Relaxed surfaces of Zn2SnO4 (Imma)

Miller indices refer to the conventional cell with roughly a = 6.0 Å, b = 6.2 Å, c = 8.7 Å. A slab's termination, or an adsorbate's site, needn't be the most stable one. Unless it was free, the lattice is the bulk crystal's, which may come from another functional.

A (110) slab (48 O, 12 Sn and 24 Zn atoms), relaxed in r2SCAN+rVV10:
84
Lattice="8.6266 0 0 0 8.6429 0 0 0 27.209" pbc="T T F"
O 4.714 6.789 7.617
Zn 3.356 5.683 7.872
O 4.333 2.06 8.102
O 0.106 6.322 8.075
O 2.487 8.63 8.145
Sn 4.477 0.082 8.243
O 0.408 2.416 8.249
O 6.694 4.446 8.186
Zn 6.685 6.463 8.216
Zn 2.309 1.985 8.29
O 2.258 4.323 8.282
Sn 0.051 4.352 8.323
O 6.506 8.524 8.306
Zn 5.643 3.116 9.148
Zn 1.289 7.476 9.156
Sn 6.753 0.002 10.311
Zn 0.254 2.137 10.304
O 2.605 6.33 10.285
O 6.613 6.591 10.34
O 4.637 8.582 10.326
O 6.814 2.036 10.395
O 2.348 2.263 10.366
O 0.354 4.336 10.377
Sn 2.424 4.279 10.397
O 4.516 4.343 10.438
O 0.212 8.63 10.41
Zn 4.619 6.537 10.577
Zn 3.552 1.176 11.467
Zn 7.834 5.537 11.477
O 0.269 2.016 12.434
O 6.899 8.638 12.426
Zn 6.836 2.152 12.489
O 2.581 4.34 12.471
Sn 4.677 4.282 12.529
Zn 2.489 6.443 12.548
Sn 0.359 8.626 12.496
O 4.764 2.258 12.579
O 6.756 4.297 12.621
O 4.576 6.326 12.558
O 0.445 6.592 12.588
O 2.449 8.574 12.589
Zn 1.432 3.11 13.583
Zn 5.834 7.432 13.626
O 6.82 2.271 14.62
O 4.816 4.253 14.62
O 2.502 6.579 14.63
O 0.51 8.618 14.588
O 4.685 0.019 14.738
O 2.69 2.005 14.651
Zn 4.777 2.121 14.661
Sn 6.906 4.304 14.713
Zn 0.429 6.474 14.72
Sn 2.589 8.603 14.68
O 0.366 4.316 14.783
O 6.996 6.337 14.775
Zn 8.058 1.216 15.732
Zn 3.714 5.498 15.742
Zn 2.646 2.215 16.632
O 2.75 0.021 16.771
O 6.912 0.014 16.832
O 7.053 4.309 16.799
O 0.452 6.358 16.814
O 4.918 6.584 16.843
Sn 4.842 8.601 16.812
O 4.661 2.009 16.924
O 0.652 2.269 16.869
Sn 0.512 4.323 16.898
O 2.629 4.261 16.883
Zn 7.012 6.459 16.905
Zn 5.976 3.155 18.053
Zn 1.623 7.438 18.06
O 5.007 0.002 18.927
Sn 7.215 0.031 18.886
O 0.759 4.202 18.903
Zn 4.957 6.306 18.918
O 0.571 0.125 19.023
Zn 0.581 2.142 18.993
Sn 2.788 4.403 18.966
O 6.858 6.738 18.96
O 7.159 2 19.134
O 4.779 4.308 19.064
O 2.933 6.381 19.107
Zn 3.91 1.361 19.337
O 2.552 2.468 19.592

A (110) slab (24 O, 6 Sn and 12 Zn atoms), relaxed in r2SCAN+rVV10 with the first 14 atoms held:
42
Lattice="6.1057 0 0 -0.0115 6.1057 0 0 0 26.2034" pbc="T T F"
Zn 1.642 3.369 11.45
Sn 0.25 0.25 12.527
Zn 3.303 0.25 12.527
O 4.863 1.634 12.455
O 4.861 4.883 12.457
O 1.732 1.723 12.597
O 1.73 4.973 12.599
Zn 4.952 3.237 13.604
O 3.222 0.35 14.61
O 0.366 0.354 14.612
Sn 1.836 1.839 14.682
Zn 1.83 4.892 14.682
O 0.45 3.329 14.754
O 3.306 3.325 14.752
O 4.656 2.107 7.664
Zn 4.526 0.332 7.92
O 1.609 4.624 8.014
O 1.655 1.794 8.083
Zn 0.187 3.176 8.186
Sn 3.034 3.24 8.177
O 4.665 4.651 8.236
Zn 1.697 0.149 9.148
O 3.475 0.229 10.144
O 0.019 3.244 10.249
O 3.295 3.289 10.243
O 0.111 0.163 10.388
Sn 4.769 4.755 10.399
Zn 4.742 1.787 10.513
Zn 4.808 0.426 15.82
O 1.941 1.934 16.746
O 4.924 2.056 16.811
O 1.927 4.812 16.766
O 4.909 4.878 16.819
Zn 0.398 3.404 16.922
Sn 3.411 3.417 16.896
Zn 1.993 0.305 18.078
Zn 5.052 1.925 18.933
O 3.678 3.491 18.916
Sn 5.047 5.065 18.899
O 0.292 0.44 19.008
O 3.7 0.426 19.047
O 0.182 3.487 18.956

A (101) slab (48 O, 12 Sn and 24 Zn atoms), relaxed in r2SCAN+rVV10:
84
Lattice="6.1057 0 0 -0.2383 10.7094 0 0 0 29.0222" pbc="T T F"
Zn 3.058 7.216 7.386
Zn 2.974 0.013 8.268
Zn 5.981 5.298 8.306
O 1.523 6.326 8.335
O 2.768 8.801 8.328
O 1.37 0.879 8.403
O 4.594 0.901 8.425
O 4.335 6.26 8.358
O 6.022 3.482 8.452
O 3.023 3.624 8.506
O 5.872 8.871 8.567
Zn 1.472 2.627 9.377
Sn 4.527 2.656 9.5
Sn 5.834 10.705 9.5
Sn 2.931 5.287 9.626
Sn 1.288 8.042 9.61
Zn 4.414 8.053 9.756
O 5.994 1.728 10.684
O 3.027 1.906 10.715
O 2.838 7.108 10.668
O 1.249 9.765 10.742
O 1.514 4.438 10.767
O 4.414 4.423 10.756
O -0.134 7.187 10.777
O 4.464 9.789 10.782
Zn 3.107 0.079 11.39
Zn -0.073 5.33 11.438
Zn 2.892 3.479 12.01
Zn 5.896 8.959 12.066
Zn 5.905 1.699 12.673
Zn 2.742 7.042 12.75
O 4.298 2.662 13.333
O 2.82 5.168 13.34
O 1.139 8.023 13.344
O 4.388 8.023 13.344
O 1.445 2.665 13.354
O 5.947 5.327 13.406
O 5.762 10.543 13.36
O 2.77 10.689 13.381
Sn 2.922 1.731 14.511
Sn 1.343 4.401 14.517
Zn 4.388 4.394 14.483
Sn 5.856 7.086 14.511
Zn 1.218 9.778 14.539
Sn 4.263 9.771 14.505
O 2.836 3.483 15.641
O 5.765 8.844 15.616
O 1.546 0.8 15.689
O 4.399 0.797 15.669
O 5.95 3.628 15.662
O 1.218 6.148 15.678
O 4.467 6.148 15.678
O 2.786 9.003 15.683
Zn 6.045 1.763 16.349
Zn 2.864 7.129 16.272
Zn 5.815 5.213 16.956
Zn 2.714 10.693 17.012
Zn 2.737 3.383 17.632
Zn 5.679 8.842 17.584
O 1.142 4.382 18.241
O 5.74 6.985 18.245
O 2.818 1.556 18.307
O 5.956 1.734 18.339
O 4.357 4.407 18.281
O 1.192 9.748 18.266
O 4.092 9.733 18.255
O 2.768 7.063 18.355
Zn 1.192 6.118 19.267
Sn 4.318 6.129 19.412
Sn 2.675 8.884 19.396
Sn 1.317 0.806 19.523
Sn 5.877 3.466 19.523
Zn 4.372 0.835 19.645
O 5.839 5.3 20.455
O 2.583 10.548 20.516
O 1.25 2.561 20.597
O 4.474 2.583 20.619
O 5.69 10.69 20.57
O 2.838 5.37 20.694
O 4.083 7.845 20.687
O 1.271 7.911 20.665
Zn 5.73 8.874 20.716
Zn 2.87 3.449 20.755
Zn 2.548 6.955 21.636

A (211) slab (32 O, 8 Sn and 16 Zn atoms), relaxed in r2SCAN+rVV10 with the first 22 atoms held:
56
Lattice="6.1057 0 0 -2.9452 10.2352 0 0 0 24.5637" pbc="T T F"
Zn 4.764 4.277 10.434
Sn 0.238 9.394 10.434
Zn 3.291 9.394 10.434
Zn 1.642 6.231 10.715
O -1.244 8.029 10.991
O 1.73 8.17 11.082
O 0.134 2.884 11.158
O 3.383 2.889 11.158
Sn 4.77 1.508 11.72
O 0.05 0.126 12.282
O 3.3 0.131 12.282
O -1.242 5.081 12.357
O 1.732 5.221 12.448
Zn -1.154 7.019 12.725
Sn 0.25 3.856 13.005
Zn 3.303 3.856 13.005
Zn 1.83 8.974 13.005
Zn 1.653 0.693 13.286
O 4.873 2.491 13.562
O 1.742 2.632 13.653
O 0.45 7.586 13.729
O 3.306 7.582 13.728
O 3.01 0.626 6.998
O 1.687 5.886 7.221
O -1.394 5.86 7.42
Zn -1.214 9.876 7.819
Sn 3.114 4.692 7.949
Zn 1.857 7.66 7.859
Zn 0.174 4.634 7.952
Zn 3.993 1.568 8.189
O 1.665 3.405 8.43
O 4.608 3.368 8.416
O 3.518 8.509 8.411
O 0.207 8.346 8.615
Sn -1.295 7.017 9.112
O 1.683 0.384 9.786
O 0.04 5.631 9.787
O 3.294 5.725 9.753
O 4.653 0.521 9.872
Zn 1.75 2.365 10.094
Sn 1.859 6.238 14.313
O 0.391 4.832 14.855
O 3.196 4.78 14.926
O -1.215 9.901 14.991
O 1.867 9.797 15.069
Zn 4.801 1.528 15.386
Zn -1.268 5.607 15.499
Zn 0.314 8.489 15.513
Zn 1.872 3.388 15.557
Sn 3.384 8.542 15.773
O 1.877 7.239 16.091
O 0.324 2.267 16.238
O -1.162 7.339 16.168
O 3.149 2.004 16.401
Sn 1.599 0.841 16.662
O -2.331 9.634 17.481

A (001) slab (24 O, 6 Sn and 12 Zn atoms), relaxed in r2SCAN+rVV10 with the first 14 atoms held:
42
Lattice="5.9736 0 0 0 6.2237 0 0 0 26.0355" pbc="T T F"
Sn 2.987 0 11.471
O 1.59 1.556 11.48
O 4.383 1.556 11.48
Sn 2.987 3.112 11.471
O 1.59 4.668 11.461
O 4.383 4.668 11.461
Zn 0 4.668 12.689
O 2.987 0.104 13.504
O 2.987 3.008 13.504
Zn 1.493 1.556 13.631
Zn 4.48 1.556 13.631
O 0 0.104 13.759
O 0 3.008 13.759
Zn 2.987 4.668 14.574
O 1.338 1.556 7.077
O 4.635 1.556 7.077
O 1.32 4.668 7.12
O 4.653 4.668 7.12
Sn 0 0.004 7.27
Sn 0 3.108 7.27
Zn 2.987 1.556 8.274
O 0 3.215 9.271
Zn 1.522 4.668 9.288
Zn 4.451 4.668 9.288
O 0 6.12 9.271
O 2.987 3.197 9.419
O 2.987 6.138 9.419
Zn 0 1.556 10.309
Sn 0 3.132 15.783
O 1.387 4.668 15.779
O 4.586 4.668 15.779
Sn 0 6.203 15.783
O 1.362 1.556 15.857
O 4.612 1.556 15.857
Zn 2.987 1.556 17.228
O 0 3.318 17.888
O 0 6.018 17.888
Zn 1.677 4.668 17.952
Zn 4.297 4.668 17.952
O 2.987 3.233 18.109
O 2.987 6.103 18.109
Zn 0 1.556 18.311
